Relaxed structures from a DFT study of an adlayer of atomic Ti on Si-terminated C54-TiSi2(111)

They can include metastable forms and reference structures, such as a clean host or a free molecule. Learned potentials proposed many of the starting structures, and made any amorphous part.

A slab (Si48Ti25, net moment 0.8 μB), relaxed in rev-vdW-DF2 with the first 30 atoms held:
73
Lattice="11.8869 0 0 -3.2621 11.4608 0 0 0 22.5" pbc="T T F"
Si 0.07 2.651 6
Si 6.014 2.651 6
Si 2.945 6.471 6
Si 8.889 6.471 6
Si -0.123 10.292 6
Si 5.82 10.292 6
Si 3.042 1.896 6.934
Si 8.986 1.896 6.934
Si -0.026 5.716 6.934
Si 5.917 5.716 6.934
Si 2.849 9.536 6.934
Si 8.792 9.536 6.934
Ti 5.072 0.384 7.256
Ti 11.016 0.384 7.256
Ti 2.004 4.204 7.256
Ti 7.947 4.204 7.256
Ti -1.065 8.024 7.256
Ti 4.879 8.024 7.256
Ti -0.968 3.448 8.19
Ti 4.975 3.448 8.19
Ti 1.907 7.269 8.19
Ti 7.85 7.269 8.19
Ti -1.162 11.089 8.19
Ti 4.782 11.089 8.19
Si 1.062 1.936 8.512
Si 7.005 1.936 8.512
Si 3.937 5.757 8.512
Si 9.88 5.757 8.512
Si 0.868 9.577 8.512
Si 6.812 9.577 8.512
Si 9.98 1.212 9.446
Si 3.996 1.206 9.46
Si 0.921 5.029 9.46
Si 6.878 5.035 9.46
Si -2.141 8.849 9.463
Si 3.795 8.835 9.457
Si 8.863 3.45 9.736
Si 2.916 3.451 9.723
Si -0.146 7.275 9.737
Si 5.798 7.273 9.73
Si 2.709 11.072 9.736
Si 8.684 11.089 9.745
Si -0.063 2.68 10.528
Si 8.774 6.521 10.543
Si -0.239 10.335 10.541
Si 5.705 10.314 10.546
Si 5.874 2.713 10.552
Si 2.815 6.514 10.551
Ti 7.915 1.175 10.957
Ti 1.989 1.18 11.125
Ti -1.08 4.988 11.147
Ti 1.818 8.837 11.147
Ti 4.874 5.011 11.162
Ti 7.74 8.833 11.155
Ti 4.972 0.465 11.923
Ti 10.856 0.463 11.893
Ti 1.862 4.274 11.884
Ti 7.813 4.251 11.909
Ti -1.207 8.098 11.902
Ti 4.749 8.075 11.897
Si 3.804 2.738 12.259
Si 0.742 6.578 12.26
Si 6.699 6.558 12.259
Si -2.342 10.394 12.29
Si 9.711 2.737 12.398
Si 3.657 10.411 12.363
Si 0.217 2.613 12.87
Si 9.025 6.429 12.907
Si 3.072 6.46 12.918
Si 6.012 10.19 12.949
Si 0.005 10.28 12.899
Si 6.103 2.651 12.969
Ti 8.071 1.079 13.46

A slab (Si48Ti25, net moment 1.4 μB), relaxed in rev-vdW-DF2 with the first 30 atoms held:
73
Lattice="11.8869 0 0 -3.2621 11.4608 0 0 0 22.5" pbc="T T F"
Si 0.07 2.651 6
Si 6.014 2.651 6
Si 2.945 6.471 6
Si 8.889 6.471 6
Si -0.123 10.292 6
Si 5.82 10.292 6
Si 3.042 1.896 6.934
Si 8.986 1.896 6.934
Si -0.026 5.716 6.934
Si 5.917 5.716 6.934
Si 2.849 9.536 6.934
Si 8.792 9.536 6.934
Ti 5.072 0.384 7.256
Ti 11.016 0.384 7.256
Ti 2.004 4.204 7.256
Ti 7.947 4.204 7.256
Ti -1.065 8.024 7.256
Ti 4.879 8.024 7.256
Ti -0.968 3.448 8.19
Ti 4.975 3.448 8.19
Ti 1.907 7.269 8.19
Ti 7.85 7.269 8.19
Ti -1.162 11.089 8.19
Ti 4.782 11.089 8.19
Si 1.062 1.936 8.512
Si 7.005 1.936 8.512
Si 3.937 5.757 8.512
Si 9.88 5.757 8.512
Si 0.868 9.577 8.512
Si 6.812 9.577 8.512
Si 3.774 8.869 9.412
Si 3.988 1.21 9.459
Si 9.935 1.212 9.464
Si 0.922 5.024 9.46
Si 6.882 5.012 9.459
Si -2.135 8.852 9.46
Si 2.917 3.456 9.738
Si 8.872 3.455 9.739
Si 5.815 7.237 9.708
Si -0.145 7.267 9.726
Si 2.726 11.107 9.731
Si 8.665 11.089 9.742
Si -0.056 2.701 10.543
Si 5.896 2.694 10.544
Si 8.782 6.517 10.519
Si -0.248 10.341 10.546
Si 2.813 6.508 10.575
Si 5.697 10.335 10.589
Ti 1.988 1.181 11.135
Ti 7.929 1.183 11.137
Ti -1.076 5.011 11.147
Ti 4.87 4.993 11.113
Ti 1.794 8.83 11.121
Ti 7.748 8.804 11.141
Ti 4.711 8.111 11.738
Ti 4.941 0.442 11.902
Ti 10.864 0.441 11.907
Ti 1.877 4.286 11.922
Ti 7.802 4.284 11.904
Ti -1.196 8.101 11.883
Si 3.816 2.748 12.257
Si 9.748 2.752 12.268
Si 0.776 6.597 12.268
Si -2.338 10.383 12.278
Si 3.624 10.371 12.286
Si 6.594 6.541 12.441
Si 0.204 2.618 12.902
Si 6.144 2.623 12.907
Si 8.978 6.49 12.87
Si 0.004 10.263 12.902
Si 3.132 6.452 12.978
Si 6.024 10.18 13.008
Ti 5.119 7.956 14.055

A slab (Si48Ti28, net moment 1.5 μB), relaxed in rev-vdW-DF2 with the first 30 atoms held:
76
Lattice="11.8869 0 0 -3.2621 11.4608 0 0 0 22.5" pbc="T T F"
Si 0.07 2.651 6
Si 6.014 2.651 6
Si 2.945 6.471 6
Si 8.889 6.471 6
Si -0.123 10.292 6
Si 5.82 10.292 6
Si 3.042 1.896 6.934
Si 8.986 1.896 6.934
Si -0.026 5.716 6.934
Si 5.917 5.716 6.934
Si 2.849 9.536 6.934
Si 8.792 9.536 6.934
Ti 5.072 0.384 7.256
Ti 11.016 0.384 7.256
Ti 2.004 4.204 7.256
Ti 7.947 4.204 7.256
Ti -1.065 8.024 7.256
Ti 4.879 8.024 7.256
Ti -0.968 3.448 8.19
Ti 4.975 3.448 8.19
Ti 1.907 7.269 8.19
Ti 7.85 7.269 8.19
Ti -1.162 11.089 8.19
Ti 4.782 11.089 8.19
Si 1.062 1.936 8.512
Si 7.005 1.936 8.512
Si 3.937 5.757 8.512
Si 9.88 5.757 8.512
Si 0.868 9.577 8.512
Si 6.812 9.577 8.512
Si 6.899 5.008 9.445
Si 3.834 8.833 9.434
Si 3.995 1.183 9.457
Si 9.967 1.19 9.454
Si 0.938 4.996 9.46
Si -2.11 8.823 9.457
Si 2.928 3.438 9.723
Si 8.887 3.444 9.744
Si -0.142 7.238 9.732
Si 5.796 7.259 9.72
Si 2.726 11.086 9.699
Si 8.68 11.073 9.74
Si -0.066 2.646 10.54
Si 5.863 2.733 10.638
Si 8.769 6.457 10.583
Si 2.803 6.557 10.648
Si -0.307 10.324 10.558
Si 5.669 10.327 10.654
Ti 1.764 8.862 10.931
Ti 7.867 1.199 10.968
Ti 4.829 5.063 10.975
Ti 7.707 8.809 10.998
Ti 2.02 1.19 11.17
Ti -1.034 4.988 11.18
Ti 5.04 0.372 11.905
Ti 10.894 0.367 11.925
Ti 1.977 4.217 11.912
Ti 7.839 4.167 11.932
Ti 4.805 7.989 11.944
Ti -1.126 8.053 11.918
Si 3.984 2.726 12.329
Si 0.899 6.554 12.335
Si 3.767 10.31 12.346
Si 9.783 2.662 12.396
Si 6.825 6.487 12.384
Si -2.301 10.314 12.395
Si 0.273 2.596 12.882
Si 0.099 10.21 12.937
Si 9.259 6.215 12.964
Si 6.291 2.392 13.132
Si 6.133 10.021 13.145
Si 3.22 6.255 13.15
Ti 2.062 8.638 13.4
Ti 8.259 0.895 13.462
Ti 5.202 4.749 13.463
Ti 8.078 8.528 13.504

A slab (Si48Ti28, net moment 3 μB), relaxed in rev-vdW-DF2 with the first 30 atoms held:
76
Lattice="11.8869 0 0 -3.2621 11.4608 0 0 0 22.5" pbc="T T F"
Si 0.07 2.651 6
Si 6.014 2.651 6
Si 2.945 6.471 6
Si 8.889 6.471 6
Si -0.123 10.292 6
Si 5.82 10.292 6
Si 3.042 1.896 6.934
Si 8.986 1.896 6.934
Si -0.026 5.716 6.934
Si 5.917 5.716 6.934
Si 2.849 9.536 6.934
Si 8.792 9.536 6.934
Ti 5.072 0.384 7.256
Ti 11.016 0.384 7.256
Ti 2.004 4.204 7.256
Ti 7.947 4.204 7.256
Ti -1.065 8.024 7.256
Ti 4.879 8.024 7.256
Ti -0.968 3.448 8.19
Ti 4.975 3.448 8.19
Ti 1.907 7.269 8.19
Ti 7.85 7.269 8.19
Ti -1.162 11.089 8.19
Ti 4.782 11.089 8.19
Si 1.062 1.936 8.512
Si 7.005 1.936 8.512
Si 3.937 5.757 8.512
Si 9.88 5.757 8.512
Si 0.868 9.577 8.512
Si 6.812 9.577 8.512
Si 0.95 5.008 9.44
Si 6.894 5.008 9.44
Si 4.037 1.183 9.451
Si 9.98 1.182 9.451
Si -2.134 8.827 9.461
Si 3.809 8.827 9.46
Si 2.906 3.427 9.719
Si 8.85 3.426 9.719
Si -0.137 7.266 9.711
Si 5.806 7.266 9.711
Si 2.749 11.068 9.743
Si 8.693 11.068 9.743
Si 2.763 6.503 10.557
Si 8.706 6.505 10.558
Si -0.221 10.317 10.588
Si 5.722 10.316 10.588
Si -0.08 2.681 10.66
Si 5.864 2.68 10.659
Ti -1.14 5.002 10.925
Ti 4.804 5.002 10.925
Ti 1.991 1.205 10.999
Ti 7.934 1.204 10.998
Ti 1.835 8.833 11.201
Ti 7.778 8.834 11.2
Ti 5.024 0.384 11.921
Ti 10.967 0.383 11.921
Ti 1.92 4.209 11.946
Ti 7.864 4.21 11.946
Ti -1.144 8.015 11.896
Ti 4.8 8.015 11.896
Si 0.761 6.481 12.342
Si 6.706 6.482 12.341
Si 3.947 2.687 12.383
Si 9.89 2.686 12.383
Si -2.163 10.36 12.353
Si 3.78 10.36 12.353
Si 3.141 6.378 12.944
Si 9.086 6.377 12.946
Si 0.204 10.062 12.989
Si 6.148 10.063 12.989
Si 0.373 2.447 13.161
Si 6.316 2.447 13.159
Ti -0.847 4.802 13.408
Ti 5.097 4.804 13.407
Ti 2.331 0.937 13.499
Ti 8.274 0.936 13.5

A slab (Si48Ti28), relaxed in rev-vdW-DF2 with the first 30 atoms held:
76
Lattice="11.8869 0 0 -3.2621 11.4608 0 0 0 22.5" pbc="T T F"
Si 0.07 2.651 6
Si 6.014 2.651 6
Si 2.945 6.471 6
Si 8.889 6.471 6
Si -0.123 10.292 6
Si 5.82 10.292 6
Si 3.042 1.896 6.934
Si 8.986 1.896 6.934
Si -0.026 5.716 6.934
Si 5.917 5.716 6.934
Si 2.849 9.536 6.934
Si 8.792 9.536 6.934
Ti 5.072 0.384 7.256
Ti 11.016 0.384 7.256
Ti 2.004 4.204 7.256
Ti 7.947 4.204 7.256
Ti -1.065 8.024 7.256
Ti 4.879 8.024 7.256
Ti -0.968 3.448 8.19
Ti 4.975 3.448 8.19
Ti 1.907 7.269 8.19
Ti 7.85 7.269 8.19
Ti -1.162 11.089 8.19
Ti 4.782 11.089 8.19
Si 1.062 1.936 8.512
Si 7.005 1.936 8.512
Si 3.937 5.757 8.512
Si 9.88 5.757 8.512
Si 0.868 9.577 8.512
Si 6.812 9.577 8.512
Si -2.118 8.828 9.441
Si 3.825 8.828 9.44
Si 4.003 1.186 9.46
Si 9.946 1.186 9.46
Si 0.967 5.003 9.451
Si 6.91 5.002 9.451
Si 2.942 3.428 9.742
Si 8.886 3.428 9.743
Si -0.163 7.246 9.719
Si 5.781 7.246 9.718
Si 2.737 11.086 9.711
Si 8.68 11.086 9.711
Si -0.028 2.676 10.589
Si 5.916 2.677 10.589
Si -0.306 10.323 10.558
Si 5.638 10.323 10.556
Si 2.794 6.5 10.659
Si 8.737 6.5 10.659
Ti 1.735 8.82 10.926
Ti 7.678 8.82 10.925
Ti -1.079 5.025 10.999
Ti 4.864 5.025 10.997
Ti 2.026 1.192 11.2
Ti 7.97 1.192 11.2
Ti 4.991 0.373 11.896
Ti 10.935 0.374 11.897
Ti 1.955 4.203 11.921
Ti 7.896 4.203 11.92
Ti -1.148 8.028 11.946
Ti 4.796 8.029 11.945
Si -2.309 10.3 12.34
Si 3.636 10.301 12.34
Si 3.974 2.719 12.35
Si 9.916 2.719 12.35
Si 0.878 6.506 12.382
Si 6.822 6.507 12.379
Si 0.072 10.198 12.947
Si 6.015 10.197 12.944
Si 0.399 2.421 12.99
Si 6.343 2.418 12.99
Si 3.248 6.268 13.158
Si 9.19 6.267 13.159
Ti 2.026 8.623 13.408
Ti 7.969 8.623 13.408
Ti -0.739 4.755 13.497
Ti 5.206 4.755 13.496

A slab (Si48Ti30, net moment 3.8 μB), relaxed in rev-vdW-DF2 with the first 30 atoms held:
78
Lattice="11.8869 0 0 -3.2621 11.4608 0 0 0 22.5" pbc="T T F"
Si 0.07 2.651 6
Si 6.014 2.651 6
Si 2.945 6.471 6
Si 8.889 6.471 6
Si -0.123 10.292 6
Si 5.82 10.292 6
Si 3.042 1.896 6.934
Si 8.986 1.896 6.934
Si -0.026 5.716 6.934
Si 5.917 5.716 6.934
Si 2.849 9.536 6.934
Si 8.792 9.536 6.934
Ti 5.072 0.384 7.256
Ti 11.016 0.384 7.256
Ti 2.004 4.204 7.256
Ti 7.947 4.204 7.256
Ti -1.065 8.024 7.256
Ti 4.879 8.024 7.256
Ti -0.968 3.448 8.19
Ti 4.975 3.448 8.19
Ti 1.907 7.269 8.19
Ti 7.85 7.269 8.19
Ti -1.162 11.089 8.19
Ti 4.782 11.089 8.19
Si 1.062 1.936 8.512
Si 7.005 1.936 8.512
Si 3.937 5.757 8.512
Si 9.88 5.757 8.512
Si 0.868 9.577 8.512
Si 6.812 9.577 8.512
Si 4.027 1.18 9.443
Si 9.97 1.18 9.444
Si 0.958 5 9.443
Si 6.901 5 9.443
Si -2.11 8.82 9.444
Si 3.833 8.82 9.444
Si 2.933 3.435 9.719
Si 8.876 3.435 9.719
Si -0.134 7.256 9.72
Si 5.809 7.256 9.72
Si 2.74 11.076 9.719
Si 8.683 11.076 9.72
Si -0.083 2.693 10.655
Si 5.861 2.692 10.655
Si 2.793 6.513 10.655
Si 8.736 6.513 10.655
Si -0.276 10.334 10.654
Si 5.668 10.334 10.653
Ti 1.963 1.211 10.989
Ti 7.907 1.211 10.989
Ti -1.105 5.031 10.989
Ti 4.838 5.031 10.989
Ti 1.77 8.852 10.99
Ti 7.714 8.852 10.99
Ti 5.025 0.315 11.936
Ti 10.969 0.315 11.936
Ti 1.957 4.135 11.937
Ti 7.9 4.135 11.937
Ti -1.11 7.954 11.937
Ti 4.833 7.955 11.937
Si 4 2.638 12.375
Si 9.944 2.638 12.374
Si 0.931 6.458 12.372
Si 6.875 6.458 12.373
Si -2.137 10.278 12.374
Si 3.806 10.279 12.373
Si 0.428 2.333 13.117
Si 6.372 2.333 13.117
Si 3.304 6.153 13.117
Si 9.247 6.153 13.117
Si 0.236 9.973 13.116
Si 6.18 9.973 13.116
Ti 2.401 0.855 13.466
Ti 8.344 0.856 13.466
Ti -0.666 4.677 13.466
Ti 5.277 4.677 13.466
Ti 2.207 8.496 13.466
Ti 8.149 8.495 13.467

A slab (Si48Ti30, net moment 1.8 μB), relaxed in rev-vdW-DF2 with the first 30 atoms held:
78
Lattice="11.8869 0 0 -3.2621 11.4608 0 0 0 22.5" pbc="T T F"
Si 0.07 2.651 6
Si 6.014 2.651 6
Si 2.945 6.471 6
Si 8.889 6.471 6
Si -0.123 10.292 6
Si 5.82 10.292 6
Si 3.042 1.896 6.934
Si 8.986 1.896 6.934
Si -0.026 5.716 6.934
Si 5.917 5.716 6.934
Si 2.849 9.536 6.934
Si 8.792 9.536 6.934
Ti 5.072 0.384 7.256
Ti 11.016 0.384 7.256
Ti 2.004 4.204 7.256
Ti 7.947 4.204 7.256
Ti -1.065 8.024 7.256
Ti 4.879 8.024 7.256
Ti -0.968 3.448 8.19
Ti 4.975 3.448 8.19
Ti 1.907 7.269 8.19
Ti 7.85 7.269 8.19
Ti -1.162 11.089 8.19
Ti 4.782 11.089 8.19
Si 1.062 1.936 8.512
Si 7.005 1.936 8.512
Si 3.937 5.757 8.512
Si 9.88 5.757 8.512
Si 0.868 9.577 8.512
Si 6.812 9.577 8.512
Si 6.902 5.012 9.44
Si 3.822 8.838 9.413
Si 3.999 1.177 9.458
Si 9.967 1.19 9.457
Si 0.94 4.992 9.462
Si -2.113 8.818 9.455
Si 2.917 3.422 9.716
Si -0.135 7.235 9.737
Si 5.808 7.243 9.676
Si 2.733 11.093 9.708
Si 8.885 3.445 9.764
Si 8.685 11.073 9.753
Si -0.064 2.642 10.54
Si 5.88 2.729 10.642
Si 2.79 6.542 10.65
Si 8.783 6.489 10.645
Si -0.307 10.32 10.569
Si 5.673 10.328 10.676
Ti 4.804 5.034 10.939
Ti 1.767 8.857 10.935
Ti 7.883 1.194 10.978
Ti 7.709 8.822 10.997
Ti 2.021 1.177 11.166
Ti -1.019 4.984 11.185
Ti 4.739 8.008 11.818
Ti 5.042 0.366 11.923
Ti 2.023 4.232 11.925
Ti -1.105 8.028 11.938
Ti 10.892 0.337 11.951
Ti 7.866 4.204 11.982
Si 3.995 2.702 12.297
Si 6.786 6.509 12.258
Si 3.79 10.33 12.332
Si 9.796 2.649 12.411
Si 0.949 6.553 12.358
Si -2.295 10.275 12.396
Si 0.296 2.594 12.874
Si 0.102 10.197 12.947
Si 6.318 2.386 13.126
Si 9.406 6.16 13.071
Si 3.247 6.274 13.326
Si 6.128 9.949 13.26
Ti 2.122 8.666 13.401
Ti 8.287 0.874 13.482
Ti 5.287 4.786 13.5
Ti 8.063 8.351 13.598
Ti 5.426 7.458 14.301
Ti 7.47 5.824 14.617

A slab (Si48Ti32, net moment 1.2 μB), relaxed in rev-vdW-DF2 with the first 30 atoms held:
80
Lattice="11.8869 0 0 -3.2621 11.4608 0 0 0 22.5" pbc="T T F"
Si 0.07 2.651 6
Si 6.014 2.651 6
Si 2.945 6.471 6
Si 8.889 6.471 6
Si -0.123 10.292 6
Si 5.82 10.292 6
Si 3.042 1.896 6.934
Si 8.986 1.896 6.934
Si -0.026 5.716 6.934
Si 5.917 5.716 6.934
Si 2.849 9.536 6.934
Si 8.792 9.536 6.934
Ti 5.072 0.384 7.256
Ti 11.016 0.384 7.256
Ti 2.004 4.204 7.256
Ti 7.947 4.204 7.256
Ti -1.065 8.024 7.256
Ti 4.879 8.024 7.256
Ti -0.968 3.448 8.19
Ti 4.975 3.448 8.19
Ti 1.907 7.269 8.19
Ti 7.85 7.269 8.19
Ti -1.162 11.089 8.19
Ti 4.782 11.089 8.19
Si 1.062 1.936 8.512
Si 7.005 1.936 8.512
Si 3.937 5.757 8.512
Si 9.88 5.757 8.512
Si 0.868 9.577 8.512
Si 6.812 9.577 8.512
Si 3.983 1.135 9.444
Si 9.976 1.128 9.444
Si 0.953 5.018 9.412
Si 6.888 4.99 9.446
Si -2.079 8.786 9.413
Si 3.881 8.777 9.465
Si 2.878 3.45 9.591
Si 8.922 3.407 9.73
Si 2.753 11.035 9.719
Si 8.637 11.017 9.728
Si 5.801 7.208 9.796
Si -0.125 7.258 9.756
Si -0.174 2.658 10.618
Si 5.943 2.68 10.71
Si 2.753 6.494 10.707
Si 8.714 6.451 10.665
Ti 7.724 8.744 10.781
Si -0.297 10.245 10.767
Si 5.623 10.29 10.823
Ti 7.927 1.169 10.914
Ti 4.799 4.913 10.939
Ti -1.037 5.019 10.926
Ti 1.773 8.796 10.855
Ti 1.843 1.018 10.993
Si 3.704 2.441 11.735
Ti 1.897 4.174 11.848
Ti 5.102 0.331 11.932
Ti 7.865 4.144 11.878
Ti 10.937 0.441 12
Ti -1.064 7.867 12.049
Ti 4.837 7.982 12.077
Si -2.455 9.993 12.432
Ti -0.73 3.309 13.049
Ti 8.094 7.363 13.017
Si 2.957 9.606 13.033
Si 6.845 9.609 13.043
Si 6.162 5.763 13.134
Ti 1.885 7.339 13.055
Si 0.559 9.753 13.132
Si 9.094 1.98 13.174
Ti 4.886 11.088 13.213
Si 6.786 1.821 13.346
Si 0.207 5.592 13.329
Si 1.143 1.733 13.428
Ti 4.994 3.537 13.442
Si 9.758 5.518 13.368
Si 3.774 5.745 13.377
Ti 3.518 1.083 13.864
Ti 7.865 4.098 14.343
Ti 2.138 3.989 14.358

A slab (Si48Ti32, net moment 2.9 μB), relaxed in rev-vdW-DF2 with the first 30 atoms held:
80
Lattice="11.8869 0 0 -3.2621 11.4608 0 0 0 22.5" pbc="T T F"
Si 0.07 2.651 6
Si 6.014 2.651 6
Si 2.945 6.471 6
Si 8.889 6.471 6
Si -0.123 10.292 6
Si 5.82 10.292 6
Si 3.042 1.896 6.934
Si 8.986 1.896 6.934
Si -0.026 5.716 6.934
Si 5.917 5.716 6.934
Si 2.849 9.536 6.934
Si 8.792 9.536 6.934
Ti 5.072 0.384 7.256
Ti 11.016 0.384 7.256
Ti 2.004 4.204 7.256
Ti 7.947 4.204 7.256
Ti -1.065 8.024 7.256
Ti 4.879 8.024 7.256
Ti -0.968 3.448 8.19
Ti 4.975 3.448 8.19
Ti 1.907 7.269 8.19
Ti 7.85 7.269 8.19
Ti -1.162 11.089 8.19
Ti 4.782 11.089 8.19
Si 1.062 1.936 8.512
Si 7.005 1.936 8.512
Si 3.937 5.757 8.512
Si 9.88 5.757 8.512
Si 0.868 9.577 8.512
Si 6.812 9.577 8.512
Si 4.022 1.175 9.446
Si 9.96 1.178 9.44
Si 6.889 5.012 9.423
Si -2.111 8.821 9.446
Si 3.835 8.819 9.443
Si 0.96 4.995 9.45
Si 2.941 3.429 9.718
Si 8.884 3.422 9.689
Si -0.137 7.251 9.734
Si 5.812 7.266 9.724
Si 2.732 11.069 9.713
Si 8.673 11.074 9.735
Si -0.099 2.708 10.629
Si 5.844 2.679 10.674
Si 2.795 6.528 10.671
Si 8.745 6.508 10.677
Si -0.277 10.344 10.669
Si 5.672 10.326 10.651
Ti 1.947 1.214 10.994
Ti 7.881 1.185 10.979
Ti -1.086 5.041 11.033
Ti 4.831 5.032 10.979
Ti 1.761 8.849 10.981
Ti 7.725 8.847 10.997
Ti 7.812 4.179 11.816
Ti 5.054 0.322 11.945
Ti 2.012 4.139 11.942
Ti 4.832 7.954 11.946
Ti 10.972 0.37 11.968
Ti -1.126 7.934 11.955
Si 9.87 2.676 12.276
Si 4.043 2.629 12.412
Si 0.943 6.448 12.408
Si 6.898 6.499 12.354
Si -2.135 10.283 12.37
Si 3.805 10.266 12.36
Si 0.536 2.379 13.06
Si 3.322 6.143 13.126
Si 0.268 9.958 13.105
Si 6.208 9.974 13.09
Si 9.232 6.098 13.242
Si 6.415 2.341 13.258
Ti 5.348 4.702 13.438
Ti 2.444 0.821 13.467
Ti 8.443 0.879 13.539
Ti 2.231 8.486 13.459
Ti 8.18 8.492 13.485
Ti -0.701 4.558 13.622
Ti 8.523 3.619 14.285
Ti 10.537 2.059 14.673

A slab (Si48Ti34, net moment 1.5 μB), relaxed in rev-vdW-DF2 with the first 30 atoms held:
82
Lattice="11.8869 0 0 -3.2621 11.4608 0 0 0 22.5" pbc="T T F"
Si 0.07 2.651 6
Si 6.014 2.651 6
Si 2.945 6.471 6
Si 8.889 6.471 6
Si -0.123 10.292 6
Si 5.82 10.292 6
Si 3.042 1.896 6.934
Si 8.986 1.896 6.934
Si -0.026 5.716 6.934
Si 5.917 5.716 6.934
Si 2.849 9.536 6.934
Si 8.792 9.536 6.934
Ti 5.072 0.384 7.256
Ti 11.016 0.384 7.256
Ti 2.004 4.204 7.256
Ti 7.947 4.204 7.256
Ti -1.065 8.024 7.256
Ti 4.879 8.024 7.256
Ti -0.968 3.448 8.19
Ti 4.975 3.448 8.19
Ti 1.907 7.269 8.19
Ti 7.85 7.269 8.19
Ti -1.162 11.089 8.19
Ti 4.782 11.089 8.19
Si 1.062 1.936 8.512
Si 7.005 1.936 8.512
Si 3.937 5.757 8.512
Si 9.88 5.757 8.512
Si 0.868 9.577 8.512
Si 6.812 9.577 8.512
Si 4.03 1.163 9.386
Si 0.992 4.941 9.442
Si -2.111 8.78 9.441
Si 3.879 8.784 9.413
Si 9.977 1.121 9.468
Si 6.936 4.949 9.452
Si 2.996 3.454 9.846
Si -0.084 7.239 9.796
Si 5.91 7.236 9.826
Si 2.794 11.046 9.759
Si 8.918 3.411 9.858
Si -3.153 11.075 9.875
Si -0.394 10.262 10.63
Si -0.158 2.615 10.699
Si 5.741 2.621 10.677
Si 8.652 6.458 10.714
Si 5.561 10.251 10.702
Si 2.659 6.398 10.786
Ti 2.042 1.236 10.905
Ti 7.916 1.198 10.943
Ti -1.03 5.033 10.912
Ti 4.904 5.041 10.941
Ti 1.873 8.839 10.897
Ti 7.799 8.89 11.018
Ti 4.752 0.317 11.826
Ti 4.577 7.907 11.891
Ti -1.327 7.906 11.996
Ti 10.659 0.228 12.087
Ti 7.582 4.014 12.069
Ti 1.713 4.056 12.073
Si 0.49 9.542 12.819
Ti 4.539 3.205 12.893
Ti 10.402 3.202 12.855
Ti 7.35 7.037 12.911
Ti 4.328 10.809 12.937
Ti -1.62 10.923 12.882
Si 9.338 5.512 13.025
Ti 1.371 7.103 13.027
Si 0.524 1.77 13.056
Si 3.431 5.597 13.168
Si 6.458 1.641 13.286
Si 6.343 9.343 13.28
Si 8.755 1.552 13.411
Si 2.8 1.628 13.477
Si -0.233 5.333 13.456
Si 5.728 5.363 13.524
Si 8.719 9.072 13.59
Si 2.666 9.161 13.673
Ti 4.612 0.009 14.315
Ti 4.635 7.65 14.363
Ti -1.679 7.148 14.717
Ti -0.9 9.089 14.788

A slab (Si48Ti34, net moment 3.2 μB), relaxed in rev-vdW-DF2 with the first 30 atoms held:
82
Lattice="11.8869 0 0 -3.2621 11.4608 0 0 0 22.5" pbc="T T F"
Si 0.07 2.651 6
Si 6.014 2.651 6
Si 2.945 6.471 6
Si 8.889 6.471 6
Si -0.123 10.292 6
Si 5.82 10.292 6
Si 3.042 1.896 6.934
Si 8.986 1.896 6.934
Si -0.026 5.716 6.934
Si 5.917 5.716 6.934
Si 2.849 9.536 6.934
Si 8.792 9.536 6.934
Ti 5.072 0.384 7.256
Ti 11.016 0.384 7.256
Ti 2.004 4.204 7.256
Ti 7.947 4.204 7.256
Ti -1.065 8.024 7.256
Ti 4.879 8.024 7.256
Ti -0.968 3.448 8.19
Ti 4.975 3.448 8.19
Ti 1.907 7.269 8.19
Ti 7.85 7.269 8.19
Ti -1.162 11.089 8.19
Ti 4.782 11.089 8.19
Si 1.062 1.936 8.512
Si 7.005 1.936 8.512
Si 3.937 5.757 8.512
Si 9.88 5.757 8.512
Si 0.868 9.577 8.512
Si 6.812 9.577 8.512
Si 9.954 1.14 9.445
Si 4.021 1.152 9.441
Si 6.913 4.98 9.435
Si -2.133 8.783 9.448
Si 3.791 8.793 9.429
Si 0.978 4.952 9.453
Si 8.881 3.39 9.689
Si 5.78 7.212 9.676
Si 8.628 11.046 9.701
Si 2.948 3.412 9.773
Si -0.097 7.235 9.755
Si 2.762 11.09 9.763
Si 5.774 2.647 10.617
Si -0.177 2.653 10.612
Si -0.281 10.269 10.623
Si 5.53 10.335 10.589
Si 2.677 6.493 10.663
Si 8.66 6.477 10.655
Ti 1.891 1.09 10.872
Ti -1.14 4.967 10.858
Ti 4.855 5.02 10.928
Ti 7.583 8.763 10.863
Ti 7.914 1.228 10.973
Ti 1.797 8.877 11.068
Ti 7.938 4.146 11.888
Ti 4.792 7.958 11.873
Ti 11.02 0.358 12.009
Ti -0.998 7.873 12.025
Ti 5.224 0.291 12.075
Ti 2.154 4.12 12.085
Si -2.588 9.837 12.211
Si 3.425 1.984 12.783
Si 0.279 5.566 12.912
Ti -0.676 3.203 13.022
Ti 5.441 3.355 13.033
Ti 5.096 10.779 13.014
Ti -0.629 11.05 13.016
Ti 8.368 7.287 13.14
Si 6.356 5.756 13.206
Ti 2.194 7.067 13.154
Si 9.256 1.736 13.293
Si 9.859 5.295 13.376
Si 3.057 9.413 13.372
Si 1.211 1.691 13.47
Si 4.048 5.515 13.5
Si 7.197 9.501 13.54
Si 6.984 1.508 13.584
Si 0.69 9.015 13.848
Ti 5.192 7.915 14.275
Ti 8.048 3.829 14.366
Ti -1.815 9.194 14.529
Ti -0.755 7.062 14.704
